Relaxed surfaces of Mg2RuO3Sr3 (P4/nmm)

Miller indices refer to the conventional cell with roughly a = 3.6 Å, c = 23.8 Å. A slab's termination, or an adsorbate's site, needn't be the most stable one. Unless it was free, the lattice is the bulk crystal's, which may come from another functional.

A (001) slab with Sr2O2 beyond the crystal's formula (4 Mg, 8 O, 2 Ru and 8 Sr atoms), relaxed in r2SCAN+rVV10:
22
Lattice="3.5706 0 0 0 3.5706 0 0 0 41.7524" pbc="T T F"
Sr 0.893 0.893 7.701
O 2.678 2.678 7.792
O 0.893 0.893 10.266
Sr 2.678 2.678 10.282
Sr 0.893 0.893 12.873
O 2.678 2.678 12.903
O 0.893 0.893 15.453
Sr 2.678 2.678 15.481
Mg 0.893 0.893 17.525
Ru 2.678 2.678 18.818
Mg 0.893 0.893 20.135
Mg 2.678 2.678 21.618
Ru 0.893 0.893 22.935
Mg 2.678 2.678 24.227
Sr 0.893 0.893 26.272
O 2.678 2.678 26.3
O 0.893 0.893 28.849
Sr 2.678 2.678 28.879
Sr 0.893 0.893 31.471
O 2.678 2.678 31.487
O 0.893 0.893 33.961
Sr 2.678 2.678 34.051

A (001) slab with Sr4O4 beyond the crystal's formula (4 Mg, 10 O, 2 Ru and 10 Sr atoms), relaxed in r2SCAN+rVV10:
26
Lattice="3.5706 0 0 0 3.5706 0 0 0 46.9459" pbc="T T F"
Sr 2.678 2.678 7.707
O 0.893 0.893 7.793
Sr 0.893 0.893 10.285
O 2.678 2.678 10.268
O 0.893 0.893 12.899
Sr 2.678 2.678 12.876
Sr 0.893 0.893 15.472
O 2.678 2.678 15.486
O 0.893 0.893 18.051
Sr 2.678 2.678 18.075
Mg 0.893 0.893 20.123
Ru 2.678 2.678 21.415
Mg 0.893 0.893 22.731
Mg 2.678 2.678 24.215
Ru 0.893 0.893 25.531
Mg 2.678 2.678 26.823
Sr 0.893 0.893 28.871
O 2.678 2.678 28.895
O 0.893 0.893 31.46
Sr 2.678 2.678 31.474
O 2.678 2.678 34.047
Sr 0.893 0.893 34.07
O 0.893 0.893 36.677
Sr 2.678 2.678 36.661
Sr 0.893 0.893 39.239
O 2.678 2.678 39.153

A (001) slab (4 Mg, 6 O, 2 Ru and 6 Sr atoms), relaxed in r2SCAN+rVV10:
18
Lattice="3.5706 0 0 0 3.5706 0 0 0 36.5668" pbc="T T F"
Sr 2.678 2.678 7.693
O 0.893 0.893 7.782
Sr 0.893 0.893 10.272
O 2.678 2.678 10.263
O 0.893 0.893 12.864
Sr 2.678 2.678 12.875
Mg 0.893 0.893 14.931
Ru 2.678 2.678 16.226
Mg 0.893 0.893 17.541
Mg 2.678 2.678 19.026
Ru 0.893 0.893 20.341
Mg 2.678 2.678 21.635
Sr 0.893 0.893 23.692
O 2.678 2.678 23.703
O 0.893 0.893 26.304
Sr 2.678 2.678 26.295
O 2.678 2.678 28.785
Sr 0.893 0.893 28.874

A (001) slab with Sr6O6 beyond the crystal's formula (4 Mg, 12 O, 2 Ru and 12 Sr atoms), relaxed in r2SCAN+rVV10:
30
Lattice="3.5706 0 0 0 3.5706 0 0 0 52.1473" pbc="T T F"
Sr 0.893 0.893 7.718
O 2.678 2.678 7.801
O 0.893 0.893 10.277
Sr 2.678 2.678 10.295
Sr 0.893 0.893 12.887
O 2.678 2.678 12.909
O 0.893 0.893 15.49
Sr 2.678 2.678 15.483
Sr 0.893 0.893 18.076
O 2.678 2.678 18.092
O 0.893 0.893 20.653
Sr 2.678 2.678 20.68
Mg 0.893 0.893 22.725
Ru 2.678 2.678 24.015
Mg 0.893 0.893 25.332
Mg 2.678 2.678 26.815
Ru 0.893 0.893 28.132
Mg 2.678 2.678 29.422
Sr 0.893 0.893 31.468
O 2.678 2.678 31.494
O 0.893 0.893 34.056
Sr 2.678 2.678 34.072
Sr 0.893 0.893 36.664
O 2.678 2.678 36.657
O 0.893 0.893 39.238
Sr 2.678 2.678 39.261
Sr 0.893 0.893 41.852
O 2.678 2.678 41.87
O 0.893 0.893 44.346
Sr 2.678 2.678 44.429

A (001) slab with Mg4Sr4O2 beyond the crystal's formula (12 Mg, 14 O, 4 Ru and 16 Sr atoms), relaxed in r2SCAN+rVV10:
46
Lattice="3.5706 0 0 0 7.1412 0 0 0 50.0017" pbc="T T F"
Sr 2.678 2.782 9.753
Sr 2.678 6.136 9.751
O 0.893 4.46 10.042
Mg 0.893 4.463 12.166
Mg 0.893 0.89 12.331
Mg 2.678 2.732 13.855
Mg 2.678 6.194 13.856
Ru 0.893 0.893 15.108
Ru 0.893 4.463 15.124
Mg 2.678 2.688 16.458
Mg 2.678 6.239 16.458
Sr 0.893 0.893 18.505
O 2.678 2.678 18.542
Sr 0.893 4.463 18.519
O 2.678 6.249 18.542
O 0.893 0.893 21.11
Sr 2.678 2.676 21.115
O 0.893 4.463 21.113
Sr 2.678 6.25 21.115
Sr 0.893 0.893 23.706
O 2.678 2.678 23.706
Sr 0.893 4.463 23.705
O 2.678 6.249 23.707
O 0.893 0.892 26.295
Sr 2.678 2.678 26.297
O 0.893 4.464 26.296
Sr 2.678 6.248 26.296
Sr 0.893 0.891 28.887
O 2.678 2.678 28.888
Sr 0.893 4.465 28.887
O 2.678 6.248 28.892
O 0.893 0.892 31.46
Sr 2.678 2.678 31.483
O 0.893 4.464 31.459
Sr 2.678 6.248 31.496
Mg 0.893 0.902 33.544
Mg 0.893 4.453 33.544
Ru 2.678 2.678 34.877
Ru 2.678 6.249 34.894
Mg 0.893 0.947 36.146
Mg 0.893 4.409 36.147
Mg 2.678 6.251 37.67
Mg 2.678 2.678 37.836
O 2.678 2.681 39.96
Sr 0.893 4.359 40.248
Sr 0.893 1.005 40.251

A (001) slab with Mg4Sr2 beyond the crystal's formula (12 Mg, 12 O, 4 Ru and 14 Sr atoms), relaxed in r2SCAN+rVV10:
42
Lattice="5.0496 0 0 0 5.0496 0 0 0 49.9278" pbc="T T F"
Sr 3.787 0 9.659
Mg 1.262 0 12.235
Mg 3.787 2.525 12.235
Mg 3.787 0 13.813
Mg 1.262 2.525 13.848
Ru 1.262 0 15.044
Ru 3.787 2.525 15.044
Mg 3.787 0 16.411
Mg 1.262 2.525 16.426
Sr 1.262 0 18.474
O 3.787 0 18.502
O 1.262 2.525 18.506
Sr 3.787 2.525 18.474
O 1.262 0 21.073
Sr 3.787 0 21.076
Sr 1.262 2.525 21.078
O 3.787 2.525 21.074
Sr 1.262 0 23.668
O 3.787 0 23.668
O 1.262 2.525 23.669
Sr 3.787 2.525 23.668
O 1.262 0 26.259
Sr 3.787 0 26.26
Sr 1.262 2.525 26.26
O 3.787 2.525 26.26
Sr 1.262 0 28.85
O 3.787 0 28.854
O 1.262 2.525 28.854
Sr 3.787 2.525 28.852
O 1.262 0 31.421
O 3.787 2.525 31.426
Sr 3.787 0 31.454
Sr 1.262 2.525 31.454
Mg 1.262 0 33.501
Mg 3.787 2.525 33.517
Ru 3.787 0 34.884
Ru 1.262 2.525 34.884
Mg 1.262 0 36.08
Mg 3.787 2.525 36.114
Mg 3.787 0 37.693
Mg 1.262 2.525 37.693
Sr 3.787 2.525 40.269
